Relaxed structures from a DFT study of Zn at the (20-21)[1-210] symmetric tilt grain boundary in hcp Ru

They can include metastable forms and reference structures, such as a clean host or a free molecule. Learned potentials proposed many of the starting structures, and made any amorphous part.

A slab (Ru131Zn), relaxed in r2SCAN with the first 18 atoms held:
132
Lattice="8.1123 0 0 -4.0562 8.8405 0 0 0 36.81" pbc="T T F"
Ru -2.703 6.355 17.641
Ru 0.001 6.355 17.641
Ru 2.705 6.355 17.641
Ru -1.351 4.115 17.792
Ru 1.353 4.115 17.792
Ru 4.057 4.115 17.792
Ru 1.353 1.653 18.969
Ru 4.057 1.653 18.969
Ru 6.761 1.653 18.969
Ru -1.351 8.226 18.97
Ru 1.353 8.226 18.97
Ru 4.057 8.226 18.97
Ru -1.351 4.113 20.148
Ru 1.353 4.113 20.148
Ru 4.057 4.113 20.148
Ru -2.703 6.352 20.296
Ru 0.001 6.352 20.296
Ru 2.705 6.352 20.296
Ru 0.001 0.596 6.503
Ru 2.705 0.596 6.503
Ru 5.409 0.596 6.503
Ru -2.706 7.223 6.695
Ru -0.002 7.223 6.695
Ru 2.702 7.223 6.695
Ru 0.002 4.714 7.569
Ru 2.706 4.714 7.569
Ru 5.41 4.714 7.569
Ru 1.355 2.492 7.722
Ru 4.059 2.492 7.722
Ru 6.763 2.492 7.722
Ru -2.704 8.825 8.641
Ru 0 8.825 8.641
Ru 2.704 8.825 8.641
Ru -1.354 6.584 8.839
Ru 1.351 6.584 8.839
Ru 4.055 6.584 8.839
Ru -1.352 4.135 9.764
Ru 1.353 4.135 9.764
Ru 4.057 4.135 9.764
Ru 0 1.865 9.947
Ru 2.704 1.865 9.947
Ru 5.408 1.865 9.947
Ru -1.351 8.226 10.925
Ru 1.353 8.226 10.925
Ru 4.057 8.226 10.925
Ru -2.704 5.961 11.106
Ru 0 5.961 11.106
Ru 2.704 5.961 11.106
Ru 0.001 3.489 12.049
Ru 2.706 3.489 12.049
Ru 5.41 3.489 12.049
Ru 1.351 1.235 12.229
Ru 4.055 1.235 12.229
Ru 6.759 1.235 12.229
Ru -2.703 7.613 13.177
Ru 0.001 7.613 13.177
Ru 2.705 7.613 13.177
Ru -1.354 5.352 13.357
Ru 1.35 5.352 13.357
Ru 4.054 5.352 13.357
Ru 1.353 2.866 14.298
Ru 4.057 2.866 14.298
Ru 6.761 2.866 14.299
Ru 0 0.616 14.487
Ru 2.704 0.616 14.487
Ru 5.408 0.616 14.487
Ru -1.352 6.997 15.449
Ru 1.352 6.998 15.449
Ru 4.056 6.998 15.449
Ru 0.001 4.715 15.584
Ru 2.705 4.715 15.584
Ru 5.409 4.714 15.584
Ru 0 2.251 16.598
Ru 2.705 2.251 16.599
Ru 5.408 2.251 16.598
Ru 1.351 0.007 16.763
Ru 4.055 0.007 16.763
Ru 6.759 0.007 16.763
Ru 1.351 0.005 21.171
Ru 4.055 0.004 21.17
Ru 6.76 0.004 21.171
Ru 0 2.25 21.343
Ru 2.704 2.249 21.343
Ru 5.409 2.249 21.343
Ru 0.001 4.717 22.355
Ru 2.705 4.72 22.359
Ru 5.408 4.72 22.359
Ru -1.352 6.997 22.49
Ru 1.353 6.997 22.49
Ru 4.057 6.996 22.491
Ru 0 0.611 23.449
Ru 2.706 0.611 23.453
Ru 5.406 0.611 23.453
Ru 1.358 2.864 23.623
Ru 4.058 2.864 23.625
Ru 6.757 2.864 23.624
Ru 4.055 5.343 24.591
Ru -1.353 5.355 24.584
Ru 1.35 5.354 24.584
Ru -2.704 7.605 24.767
Ru 0.001 7.604 24.771
Ru 2.707 7.604 24.768
Ru 1.351 1.228 25.693
Ru 4.056 1.233 25.696
Ru 6.759 1.228 25.693
Ru 0 3.498 25.874
Ru 2.696 3.503 25.895
Ru 5.418 3.503 25.894
Ru -2.697 5.974 26.876
Ru 0 5.969 26.875
Ru 2.697 5.974 26.876
Ru -1.352 8.247 27.038
Ru 1.353 8.246 27.038
Ru 4.057 8.247 27.042
Ru 0 1.853 27.94
Ru 5.413 1.849 27.971
Ru 2.698 1.85 27.972
Ru -1.341 4.081 28.126
Ru 1.341 4.082 28.126
Ru 4.058 4.081 28.173
Ru -1.356 6.605 29.094
Ru 1.354 6.606 29.095
Ru 4.055 6.618 29.085
Ru -2.697 8.832 29.237
Ru 0.002 8.814 29.234
Ru 2.701 8.832 29.236
Ru 1.282 2.503 30.116
Ru 4.053 2.454 30.116
Ru 6.824 2.502 30.115
Ru 2.745 4.671 30.29
Ru 5.368 4.672 30.293
Zn 0 4.798 30.455

A slab (Ru131Zn), relaxed in r2SCAN with the first 18 atoms held:
132
Lattice="8.1123 0 0 -4.0562 8.8405 0 0 0 36.81" pbc="T T F"
Ru -2.703 6.355 17.641
Ru 0.001 6.355 17.641
Ru 2.705 6.355 17.641
Ru -1.351 4.115 17.792
Ru 1.353 4.115 17.792
Ru 4.057 4.115 17.792
Ru 1.353 1.653 18.969
Ru 4.057 1.653 18.969
Ru 6.761 1.653 18.969
Ru -1.351 8.226 18.97
Ru 1.353 8.226 18.97
Ru 4.057 8.226 18.97
Ru -1.351 4.113 20.148
Ru 1.353 4.113 20.148
Ru 4.057 4.113 20.148
Ru -2.703 6.352 20.296
Ru 0.001 6.352 20.296
Ru 2.705 6.352 20.296
Ru 0 0.589 6.503
Ru 2.687 0.607 6.526
Ru 5.424 0.605 6.527
Zn -0.003 7.136 6.494
Ru -2.728 7.217 6.704
Ru 2.724 7.217 6.703
Ru 0.002 4.706 7.561
Ru 2.703 4.725 7.573
Ru 5.411 4.722 7.572
Ru 1.348 2.489 7.709
Ru 4.056 2.479 7.718
Ru 6.765 2.489 7.707
Ru 4.055 0.021 8.642
Ru -2.699 8.832 8.653
Ru 2.697 8.832 8.654
Ru 4.054 6.588 8.844
Ru -1.356 6.595 8.861
Ru 1.353 6.597 8.862
Ru -1.352 4.13 9.755
Ru 1.352 4.13 9.756
Ru 4.056 4.133 9.767
Ru 0 1.864 9.946
Ru 2.704 1.873 9.948
Ru 5.407 1.873 9.948
Ru -1.35 8.236 10.933
Ru 1.35 8.236 10.934
Ru 4.057 8.232 10.932
Ru -2.692 5.975 11.094
Ru -0.001 5.967 11.097
Ru 2.692 5.974 11.094
Ru 2.705 3.502 12.046
Ru 5.409 3.501 12.046
Ru 0.001 3.497 12.052
Ru 1.352 1.243 12.228
Ru 4.054 1.242 12.231
Ru 6.757 1.243 12.227
Ru -2.704 7.616 13.174
Ru 0.001 7.616 13.18
Ru 2.705 7.616 13.174
Ru -1.357 5.355 13.36
Ru 1.352 5.356 13.36
Ru 4.054 5.357 13.356
Ru 1.352 2.869 14.3
Ru 4.057 2.872 14.3
Ru 6.761 2.87 14.299
Ru -0.001 0.618 14.489
Ru 2.704 0.62 14.487
Ru 5.407 0.62 14.488
Ru 4.056 6.999 15.449
Ru -1.351 7.001 15.451
Ru 1.351 7.001 15.451
Ru 0 4.718 15.582
Ru 2.702 4.718 15.581
Ru 5.411 4.718 15.582
Ru 0 2.252 16.597
Ru 2.705 2.253 16.598
Ru 5.408 2.253 16.599
Ru 1.35 0.009 16.763
Ru 4.055 0.009 16.764
Ru 6.76 0.009 16.762
Ru 1.351 0.005 21.171
Ru 4.055 0.004 21.171
Ru 6.759 0.005 21.171
Ru 0 2.25 21.342
Ru 2.704 2.249 21.342
Ru 5.408 2.249 21.343
Ru 0.001 4.718 22.355
Ru 2.705 4.718 22.355
Ru 5.409 4.718 22.355
Ru -1.352 6.997 22.492
Ru 1.352 6.997 22.492
Ru 4.056 6.997 22.491
Ru 0 0.612 23.451
Ru 2.704 0.612 23.451
Ru 5.408 0.612 23.451
Ru 1.353 2.864 23.625
Ru 4.057 2.864 23.625
Ru 6.762 2.864 23.625
Ru -1.353 5.351 24.586
Ru 1.351 5.351 24.586
Ru 4.055 5.351 24.586
Ru -2.703 7.605 24.767
Ru 0.002 7.605 24.767
Ru 2.706 7.605 24.767
Ru 1.352 1.231 25.695
Ru 4.056 1.231 25.695
Ru 6.76 1.231 25.695
Ru 0.001 3.495 25.88
Ru 2.705 3.495 25.879
Ru 5.409 3.495 25.879
Ru -2.704 5.972 26.866
Ru 0.001 5.972 26.866
Ru 2.705 5.972 26.866
Ru -1.351 8.244 27.045
Ru 1.353 8.244 27.045
Ru 4.057 8.244 27.045
Ru -0.001 1.856 27.967
Ru 2.703 1.856 27.967
Ru 5.407 1.856 27.967
Ru -1.352 4.096 28.167
Ru 1.352 4.096 28.167
Ru 4.057 4.096 28.167
Ru -1.348 6.604 29.089
Ru 1.356 6.604 29.089
Ru 4.06 6.604 29.089
Ru -2.701 8.826 29.237
Ru 0.003 8.826 29.237
Ru 2.707 8.826 29.237
Ru 1.351 2.491 30.112
Ru 4.055 2.491 30.112
Ru 6.759 2.491 30.112
Ru 0.001 4.704 30.304
Ru 2.705 4.704 30.304
Ru 5.409 4.704 30.304

A slab (Ru132Zn), relaxed in r2SCAN with the first 18 atoms held:
133
Lattice="8.1123 0 0 -4.0562 8.8405 0 0 0 36.81" pbc="T T F"
Ru -2.703 6.355 17.641
Ru 0.001 6.355 17.641
Ru 2.705 6.355 17.641
Ru -1.351 4.115 17.792
Ru 1.353 4.115 17.792
Ru 4.057 4.115 17.792
Ru 1.353 1.653 18.969
Ru 4.057 1.653 18.969
Ru 6.761 1.653 18.969
Ru -1.351 8.226 18.97
Ru 1.353 8.226 18.97
Ru 4.057 8.226 18.97
Ru -1.351 4.113 20.148
Ru 1.353 4.113 20.148
Ru 4.057 4.113 20.148
Ru -2.703 6.352 20.296
Ru 0.001 6.352 20.296
Ru 2.705 6.352 20.296
Ru 0.003 0.573 6.501
Ru 2.707 0.573 6.501
Ru 5.411 0.573 6.501
Ru -2.703 7.201 6.693
Ru 0.001 7.201 6.693
Ru 2.705 7.201 6.693
Ru 0.005 4.692 7.567
Ru 2.709 4.692 7.567
Ru 5.413 4.692 7.567
Ru 1.358 2.471 7.72
Ru 4.062 2.471 7.72
Ru 6.766 2.471 7.72
Ru -2.702 8.804 8.639
Ru 0.003 8.804 8.639
Ru 2.707 8.804 8.639
Ru -1.351 6.563 8.837
Ru 1.353 6.563 8.837
Ru 4.057 6.563 8.837
Ru -1.349 4.115 9.762
Ru 1.355 4.115 9.762
Ru 4.059 4.115 9.762
Ru 0.002 1.845 9.945
Ru 2.707 1.846 9.945
Ru 5.411 1.846 9.945
Ru -1.349 8.209 10.923
Ru 1.355 8.209 10.923
Ru 4.059 8.209 10.923
Ru -2.702 5.943 11.105
Ru 0.002 5.943 11.105
Ru 2.706 5.943 11.105
Ru 0.003 3.473 12.048
Ru 2.707 3.473 12.048
Ru 5.411 3.473 12.048
Ru 1.353 1.219 12.227
Ru 4.057 1.219 12.227
Ru 6.761 1.219 12.227
Ru -2.702 7.6 13.175
Ru 0.002 7.6 13.176
Ru 2.707 7.6 13.175
Ru -1.353 5.338 13.355
Ru 1.352 5.338 13.355
Ru 4.056 5.338 13.355
Ru 1.354 2.856 14.298
Ru 4.058 2.856 14.298
Ru 6.763 2.856 14.298
Ru 0.001 0.606 14.486
Ru 2.705 0.606 14.486
Ru 5.409 0.606 14.486
Ru -1.351 6.99 15.448
Ru 1.353 6.99 15.448
Ru 4.057 6.99 15.448
Ru 0.002 4.707 15.583
Ru 2.706 4.707 15.583
Ru 5.41 4.707 15.583
Ru 0.001 2.247 16.598
Ru 2.705 2.246 16.599
Ru 5.409 2.246 16.599
Ru 1.351 0.003 16.761
Ru 4.056 0.003 16.761
Ru 6.76 0.003 16.761
Ru 1.351 0.004 21.172
Ru 4.055 0.005 21.172
Ru 6.759 0.005 21.172
Ru 0 2.249 21.342
Ru 2.703 2.248 21.342
Ru 5.408 2.248 21.342
Ru 0 4.717 22.355
Ru 2.704 4.718 22.356
Ru 5.41 4.717 22.357
Ru -1.353 6.996 22.491
Ru 1.353 6.996 22.491
Ru 4.056 6.995 22.493
Ru -0.001 0.609 23.453
Ru 2.704 0.611 23.452
Ru 5.407 0.612 23.452
Ru 1.353 2.863 23.626
Ru 4.057 2.864 23.629
Ru 6.761 2.863 23.626
Ru -1.353 5.348 24.584
Ru 1.35 5.348 24.584
Ru 4.054 5.347 24.583
Ru -2.702 7.601 24.769
Ru 0.001 7.603 24.77
Ru 2.704 7.601 24.769
Ru 1.35 1.227 25.696
Ru 4.055 1.228 25.697
Ru 6.76 1.228 25.696
Ru 0 3.493 25.887
Ru 2.702 3.495 25.88
Ru 5.41 3.496 25.88
Ru -2.699 5.967 26.873
Ru 0 5.969 26.868
Ru 2.698 5.967 26.872
Ru -1.355 8.247 27.04
Ru 1.355 8.247 27.04
Ru 4.056 8.246 27.047
Ru -0.002 1.849 27.977
Ru 2.703 1.847 27.971
Ru 5.406 1.846 27.97
Ru -1.353 4.086 28.171
Ru 1.351 4.086 28.172
Ru 4.056 4.079 28.167
Ru -1.386 6.584 29.072
Ru 1.391 6.585 29.071
Ru 4.059 6.592 29.087
Ru -2.708 8.822 29.241
Ru 2.712 8.823 29.242
Ru 0.002 8.834 29.256
Ru 1.357 2.49 30.12
Ru 4.054 2.499 30.115
Ru 6.752 2.49 30.119
Ru 0 4.672 30.342
Ru 2.707 4.7 30.323
Ru 5.403 4.701 30.321
Zn 0.005 7.116 31.193
